Relaxed structures from a DFT study of HfBr4 adsorbed on hydroxylated monoclinic HfO2(-111), with 2.3 terminal OH and 2.3 bridging OH per nm²

They can include metastable forms and reference structures, such as a clean host or a free molecule. Learned potentials proposed many of the starting structures, and made any amorphous part.

A slab (Br4H12Hf37O78), relaxed in r2SCAN+rVV10 with the first 45 atoms held:
131
Lattice="11.8704 0 0 -4.9449 11.0328 0 0 0 32" pbc="T T F"
H 5.751 0.775 5.004
H 0.148 4.439 5
H 6.411 8.122 5.001
O 6.536 0.742 5.556
O 0.933 4.409 5.553
O 7.196 8.091 5.554
H 7.313 2.317 5.789
H 1.708 5.995 5.787
H -3.897 9.674 5.787
O 7.827 3.063 6.194
O 2.221 6.74 6.193
O -3.384 10.418 6.194
O 10.59 0.437 6.717
O 4.985 4.115 6.717
O -0.62 7.793 6.717
O 4.18 0.523 6.891
O -1.425 4.201 6.891
O 4.84 7.878 6.891
O 1.743 1.992 7.309
Hf 9.5 2.307 7.263
O 8.008 5.67 7.308
Hf 3.895 5.984 7.263
O 2.403 9.348 7.307
Hf -1.71 9.662 7.263
Hf 6.26 0.164 7.485
O 8.253 0.694 7.528
Hf 3.756 2.563 7.468
Hf 0.655 3.841 7.484
O 2.648 4.372 7.528
Hf -1.849 6.241 7.467
Hf 6.92 7.519 7.484
O -2.957 8.05 7.527
Hf 4.416 9.918 7.467
Hf 0.508 0.409 7.787
Hf 6.774 4.087 7.787
Hf 1.168 7.764 7.787
O 5.817 2.115 8.188
O 0.213 5.793 8.187
O 6.478 9.47 8.187
O -0.555 2.245 8.378
O 5.71 5.923 8.378
O 0.104 9.6 8.378
O 8.502 3.201 8.729
O 2.897 6.879 8.728
O -2.708 10.556 8.728
O 3.691 2.76 9.436
O -1.907 6.448 9.445
O 4.367 10.106 9.423
O 6.606 0.16 9.782
O 1.005 3.826 9.797
O 7.28 7.5 9.798
O 0.206 0.293 9.934
O 6.467 3.979 9.94
O 0.863 7.652 9.945
Hf 5.475 1.98 10.287
Hf -0.116 5.667 10.318
Hf 6.17 9.319 10.29
Hf -0.269 2.273 10.537
O 4.225 0.408 10.627
O 9.612 1.689 10.647
O -1.382 4.094 10.616
Hf 5.991 5.963 10.57
O 4.882 7.769 10.629
Hf 0.386 9.634 10.571
Hf 8.512 3.516 10.738
O 4.014 5.351 10.673
Hf 2.904 7.153 10.748
O -1.578 9.03 10.682
Hf -2.695 10.84 10.759
Hf 8.371 0.12 10.93
Hf 2.743 3.799 10.997
Hf -2.832 7.464 11.016
O 2.456 9.15 11.304
O 1.764 1.779 11.357
O 8.015 5.477 11.362
O 7.221 1.959 11.514
O 1.629 5.634 11.522
O -3.958 9.299 11.511
O 4.546 2.987 11.849
O 5.233 10.384 11.804
O -1.041 6.676 11.894
O -0.315 2.499 12.565
O 5.944 6.218 12.602
O 0.41 9.878 12.607
O 8.79 3.498 12.869
O 3.124 7.213 12.963
O -2.382 10.866 12.958
O 3.082 11.031 13.015
O 2.384 3.655 13.066
O -3.197 7.3 13.113
Hf 2.185 9.079 13.421
Hf 1.463 1.679 13.508
Hf 7.675 5.351 13.505
Hf 7.596 1.935 13.676
O 6.272 8.734 13.734
O 5.625 1.354 13.834
Hf 4.484 3.206 13.807
O 0.003 5.071 13.772
Hf -3.606 9.251 13.835
Hf 5.206 10.6 13.752
Hf 2.016 5.562 13.903
Hf -1.174 6.819 13.907
O 0.265 0.075 14.007
Hf -1.264 3.454 14.029
O 6.521 3.727 14.028
Hf 4.967 7.183 14.118
Hf -0.635 10.846 14.13
O 4.084 5.178 14.294
O -1.469 8.843 14.297
O 9.587 1.578 14.416
O 0.942 7.477 14.388
O 3.973 9.133 14.434
O 3.251 1.705 14.525
O 9.47 5.244 14.521
O 0.36 2.651 15.074
O 6.661 6.381 15.105
O 1.232 9.979 15.095
H 0.918 3.381 15.507
H 7.192 7.104 15.535
O 1.734 4.678 15.703
O -3.867 8.643 15.726
H 6.844 0.405 15.794
O 7.345 1.259 15.813
H 8.177 1.095 16.273
Hf 0.776 8.518 16.326
H 2.382 4.764 16.406
H -3.142 8.678 16.358
Br 3.242 7.252 16.549
Br -1.153 10.543 16.8
Br -1.017 6.744 16.872
Br 1.521 9.268 18.622

A slab (Br4H12Hf37O78), relaxed in r2SCAN+rVV10 with the first 45 atoms held:
131
Lattice="11.8704 0 0 -4.9449 11.0328 0 0 0 32" pbc="T T F"
H 5.751 0.775 5.004
H 0.148 4.439 5
H 6.411 8.122 5.001
O 6.536 0.742 5.556
O 0.933 4.409 5.553
O 7.196 8.091 5.554
H 7.313 2.317 5.789
H 1.708 5.995 5.787
H -3.897 9.674 5.787
O 7.827 3.063 6.194
O 2.221 6.74 6.193
O -3.384 10.418 6.194
O 10.59 0.437 6.717
O 4.985 4.115 6.717
O -0.62 7.793 6.717
O 4.18 0.523 6.891
O -1.425 4.201 6.891
O 4.84 7.878 6.891
O 1.743 1.992 7.309
Hf 9.5 2.307 7.263
O 8.008 5.67 7.308
Hf 3.895 5.984 7.263
O 2.403 9.348 7.307
Hf -1.71 9.662 7.263
Hf 6.26 0.164 7.485
O 8.253 0.694 7.528
Hf 3.756 2.563 7.468
Hf 0.655 3.841 7.484
O 2.648 4.372 7.528
Hf -1.849 6.241 7.467
Hf 6.92 7.519 7.484
O -2.957 8.05 7.527
Hf 4.416 9.918 7.467
Hf 0.508 0.409 7.787
Hf 6.774 4.087 7.787
Hf 1.168 7.764 7.787
O 5.817 2.115 8.188
O 0.213 5.793 8.187
O 6.478 9.47 8.187
O -0.555 2.245 8.378
O 5.71 5.923 8.378
O 0.104 9.6 8.378
O 8.502 3.201 8.729
O 2.897 6.879 8.728
O -2.708 10.556 8.728
O 3.706 2.775 9.429
O -1.919 6.429 9.435
O 4.369 10.129 9.437
O 6.619 0.158 9.798
O 0.999 3.827 9.787
O 7.282 7.517 9.799
O 0.204 0.287 9.949
O 6.467 3.977 9.932
O 0.861 7.654 9.938
Hf 5.499 1.988 10.297
Hf -0.129 5.661 10.318
Hf 6.15 9.328 10.294
Hf 5.995 5.96 10.528
Hf 0.391 9.634 10.542
O 4.223 0.419 10.589
Hf -0.266 2.278 10.575
O -1.377 4.077 10.632
O 4.875 7.771 10.595
O 9.633 1.674 10.695
O 4.019 5.364 10.678
Hf 2.896 7.168 10.749
O -1.592 9.037 10.675
Hf -2.69 10.862 10.736
Hf 8.526 3.493 10.756
Hf 8.364 0.116 10.995
Hf 2.746 3.801 10.972
Hf -2.815 7.447 11.005
O 1.771 1.807 11.319
O 8.017 5.456 11.349
O 2.432 9.147 11.339
O 7.259 1.975 11.512
O 1.617 5.621 11.507
O -3.97 9.302 11.559
O 4.536 3.005 11.835
O -1.065 6.661 11.866
O 5.213 10.323 11.864
O -0.287 2.485 12.626
O 5.99 6.271 12.553
O 0.385 9.914 12.558
O 3.17 7.194 12.91
O -2.403 10.912 12.874
O 8.854 3.596 13.018
O 2.398 3.652 13.063
O -3.192 7.313 13.103
O 3.068 11.003 13.075
Hf 1.488 1.673 13.48
Hf 7.68 5.362 13.486
Hf 2.12 9.043 13.484
O 5.611 1.392 13.698
Hf -3.609 9.298 13.699
Hf 7.602 1.923 13.816
Hf 4.484 3.213 13.795
O -0.132 5.054 13.819
Hf 1.925 5.585 13.802
Hf 5.159 10.541 13.826
Hf -1.124 6.95 13.929
O 0.886 7.459 13.93
O 6.295 8.722 13.855
O 0.274 0.051 14.026
O 6.489 3.757 13.95
Hf 4.955 7.145 14.015
Hf -0.594 10.859 14.022
Hf -1.238 3.388 14.184
O -1.596 8.991 14.298
O 9.671 1.484 14.355
O 4.01 5.239 14.36
O 3.289 1.66 14.549
O 3.908 9.005 14.552
O 9.286 5.501 14.835
O 6.522 6.259 15.048
O 0.557 2.646 15.067
O 1.056 10.058 15.088
H 1.571 10.784 15.523
H 1.01 3.375 15.554
O 7.279 1.374 15.722
O 1.706 5.046 15.733
H 6.458 5.784 15.903
O -0.871 6.826 16.059
H 2.49 5.02 16.286
H 7.979 1.471 16.376
Br -3.694 8.479 16.506
H -0.182 7.277 16.556
Br 10.169 3.488 16.949
Hf -2.571 6.012 16.883
Br 7.054 5.111 17.857
Br -1.538 6.529 19.112

A slab (Br4H12Hf37O78), relaxed in r2SCAN+rVV10 with the first 45 atoms held:
131
Lattice="11.8704 0 0 -4.9449 11.0328 0 0 0 32" pbc="T T F"
H 5.751 0.775 5.004
H 0.148 4.439 5
H 6.411 8.122 5.001
O 6.536 0.742 5.556
O 0.933 4.409 5.553
O 7.196 8.091 5.554
H 7.313 2.317 5.789
H 1.708 5.995 5.787
H -3.897 9.674 5.787
O 7.827 3.063 6.194
O 2.221 6.74 6.193
O -3.384 10.418 6.194
O 10.59 0.437 6.717
O 4.985 4.115 6.717
O -0.62 7.793 6.717
O 4.18 0.523 6.891
O -1.425 4.201 6.891
O 4.84 7.878 6.891
O 1.743 1.992 7.309
Hf 9.5 2.307 7.263
O 8.008 5.67 7.308
Hf 3.895 5.984 7.263
O 2.403 9.348 7.307
Hf -1.71 9.662 7.263
Hf 6.26 0.164 7.485
O 8.253 0.694 7.528
Hf 3.756 2.563 7.468
Hf 0.655 3.841 7.484
O 2.648 4.372 7.528
Hf -1.849 6.241 7.467
Hf 6.92 7.519 7.484
O -2.957 8.05 7.527
Hf 4.416 9.918 7.467
Hf 0.508 0.409 7.787
Hf 6.774 4.087 7.787
Hf 1.168 7.764 7.787
O 5.817 2.115 8.188
O 0.213 5.793 8.187
O 6.478 9.47 8.187
O -0.555 2.245 8.378
O 5.71 5.923 8.378
O 0.104 9.6 8.378
O 8.502 3.201 8.729
O 2.897 6.879 8.728
O -2.708 10.556 8.728
O 3.702 2.791 9.441
O -1.893 6.455 9.445
O 4.367 10.142 9.425
O 6.609 0.16 9.772
O 1.014 3.844 9.813
O 7.294 7.494 9.793
O 0.207 0.311 9.943
O 6.465 3.981 9.942
O 0.867 7.646 9.947
Hf 5.48 1.983 10.311
Hf -0.13 5.666 10.323
Hf 6.163 9.334 10.288
Hf 6.005 5.963 10.536
Hf 0.396 9.638 10.532
O 4.213 0.413 10.583
Hf -0.268 2.302 10.569
O -1.392 4.085 10.591
O 4.882 7.776 10.558
O 9.639 1.689 10.709
O 4.018 5.369 10.699
Hf 2.916 7.195 10.731
O -1.57 9.017 10.703
Hf -2.701 10.834 10.741
Hf 8.505 3.489 10.754
Hf 8.357 0.128 10.969
Hf 2.779 3.79 11.006
Hf -2.825 7.451 11.028
O 1.77 1.798 11.344
O 2.436 9.171 11.313
O 8.04 5.46 11.361
O 7.225 1.947 11.492
O -3.975 9.298 11.49
O 1.637 5.627 11.557
O 5.205 10.354 11.831
O 4.524 2.981 11.896
O -1.052 6.569 11.937
O 6.019 6.296 12.545
O 0.414 9.969 12.54
O -0.217 2.68 12.63
O 8.779 3.483 12.928
O 3.252 7.28 12.869
O -2.425 10.863 12.868
O 2.412 3.671 13.146
O -3.178 7.376 13.108
O 3.08 11.021 13.064
Hf 1.504 1.664 13.446
Hf 7.718 5.368 13.488
Hf 2.138 9.075 13.472
Hf 2.089 5.689 13.683
O 0.895 7.456 13.743
O 6.272 8.789 13.724
O 5.603 1.414 13.786
Hf 7.568 1.923 13.821
Hf -3.618 9.307 13.799
Hf 5.146 10.575 13.789
Hf 4.473 3.211 13.909
O 0.246 0.139 14.02
O 6.492 3.791 14.005
Hf -1.112 6.989 13.972
Hf 5.04 7.206 14.021
Hf -0.591 10.834 14.016
Hf -1.362 3.443 14.112
O 4.079 5.309 14.249
O 9.697 1.539 14.324
O 0.199 4.977 14.42
O -2.308 5.333 14.353
O -1.541 8.976 14.359
O 3.255 1.558 14.47
O 3.931 9.039 14.558
O 6.69 6.416 15.08
O 1.08 10.047 15.066
O 0.549 2.628 15.258
H 7.211 7.153 15.5
H 1.598 10.754 15.527
O 7.362 1.312 15.727
O -3.88 8.717 15.717
H 0.296 1.889 15.83
O 2.11 5.981 15.822
H 2.975 5.761 16.198
H 8.099 1.377 16.342
H -3.126 8.627 16.308
Hf 0.761 4.544 16.465
Br -0.705 6.908 16.701
Br 3.274 3.419 16.78
Br 10.064 3.517 16.82
Br 0.8 4.601 18.975

A slab (Br4H12Hf37O78), relaxed in r2SCAN+rVV10 with the first 45 atoms held:
131
Lattice="11.8704 0 0 -4.9449 11.0328 0 0 0 32" pbc="T T F"
H 5.751 0.775 5.004
H 0.148 4.439 5
H 6.411 8.122 5.001
O 6.536 0.742 5.556
O 0.933 4.409 5.553
O 7.196 8.091 5.554
H 7.313 2.317 5.789
H 1.708 5.995 5.787
H -3.897 9.674 5.787
O 7.827 3.063 6.194
O 2.221 6.74 6.193
O -3.384 10.418 6.194
O 10.59 0.437 6.717
O 4.985 4.115 6.717
O -0.62 7.793 6.717
O 4.18 0.523 6.891
O -1.425 4.201 6.891
O 4.84 7.878 6.891
O 1.743 1.992 7.309
Hf 9.5 2.307 7.263
O 8.008 5.67 7.308
Hf 3.895 5.984 7.263
O 2.403 9.348 7.307
Hf -1.71 9.662 7.263
Hf 6.26 0.164 7.485
O 8.253 0.694 7.528
Hf 3.756 2.563 7.468
Hf 0.655 3.841 7.484
O 2.648 4.372 7.528
Hf -1.849 6.241 7.467
Hf 6.92 7.519 7.484
O -2.957 8.05 7.527
Hf 4.416 9.918 7.467
Hf 0.508 0.409 7.787
Hf 6.774 4.087 7.787
Hf 1.168 7.764 7.787
O 5.817 2.115 8.188
O 0.213 5.793 8.187
O 6.478 9.47 8.187
O -0.555 2.245 8.378
O 5.71 5.923 8.378
O 0.104 9.6 8.378
O 8.502 3.201 8.729
O 2.897 6.879 8.728
O -2.708 10.556 8.728
O 3.702 2.774 9.443
O -1.904 6.426 9.425
O 4.348 10.105 9.434
O 6.613 0.138 9.796
O 1.012 3.823 9.799
O 7.264 7.508 9.781
O 0.207 0.304 9.947
O 6.472 3.979 9.942
O 0.865 7.647 9.932
Hf 5.492 1.986 10.309
Hf -0.1 5.64 10.293
Hf 6.138 9.332 10.283
Hf 0.39 9.62 10.536
O 4.23 0.412 10.614
Hf -0.275 2.29 10.588
O -1.385 4.093 10.635
Hf 5.995 5.953 10.568
O -1.595 9.037 10.639
O 9.618 1.679 10.674
O 4.025 5.351 10.666
O 4.885 7.763 10.654
Hf -2.694 10.867 10.733
Hf 8.511 3.485 10.757
Hf 2.906 7.147 10.758
Hf -2.84 7.469 10.935
Hf 8.351 0.127 10.988
Hf 2.771 3.795 11.012
O 8.051 5.478 11.328
O 1.782 1.809 11.353
O 2.43 9.112 11.37
O 7.237 1.962 11.505
O 1.635 5.62 11.506
O -3.987 9.305 11.506
O -1.041 6.7 11.819
O 5.209 10.356 11.829
O 4.577 3.005 11.88
O -0.3 2.532 12.609
O 5.975 6.167 12.604
O 0.346 9.838 12.568
O -2.408 10.82 12.849
O 8.713 3.549 12.996
O 3.211 7.115 12.994
O -3.187 7.352 13.026
O 2.475 3.68 13.13
O 3.028 11.009 13.05
Hf 1.403 1.662 13.475
Hf 7.775 5.404 13.463
Hf 2.121 9.027 13.502
O 5.613 1.38 13.746
Hf -3.603 9.29 13.675
O -0.007 5.073 13.76
Hf -1.087 6.915 13.772
O 6.288 8.729 13.778
Hf 5.151 10.587 13.778
Hf 7.63 1.884 13.878
Hf 4.434 3.078 13.883
Hf 1.945 5.574 13.895
O 0.268 0.043 14.018
O 0.905 7.443 14.022
Hf -0.604 10.789 14.028
Hf 4.99 7.231 14.083
O 9.689 1.502 14.214
Hf -1.301 3.502 14.222
O 6.541 3.794 14.442
O -1.616 8.935 14.434
O 3.216 1.531 14.461
O 4.268 5.127 14.546
O -2.327 5.46 14.481
O 3.921 9.081 14.476
O 0.518 2.689 15.038
O 6.756 6.353 15.06
O 1.063 10.04 15.077
H 1.601 10.754 15.525
H 0.982 3.341 15.606
O 7.398 1.154 15.725
H 7.485 7.697 15.739
O 1.738 5.026 15.783
O 7.98 8.562 15.782
Hf 5.802 4.93 16.097
H -3.083 8.411 16.288
H 8.068 1.332 16.395
H 2.409 5.108 16.466
Br 9.79 3.358 16.704
Br 4.313 7.073 16.813
Br 4.45 2.859 16.869
Br 7.078 5.173 18.236
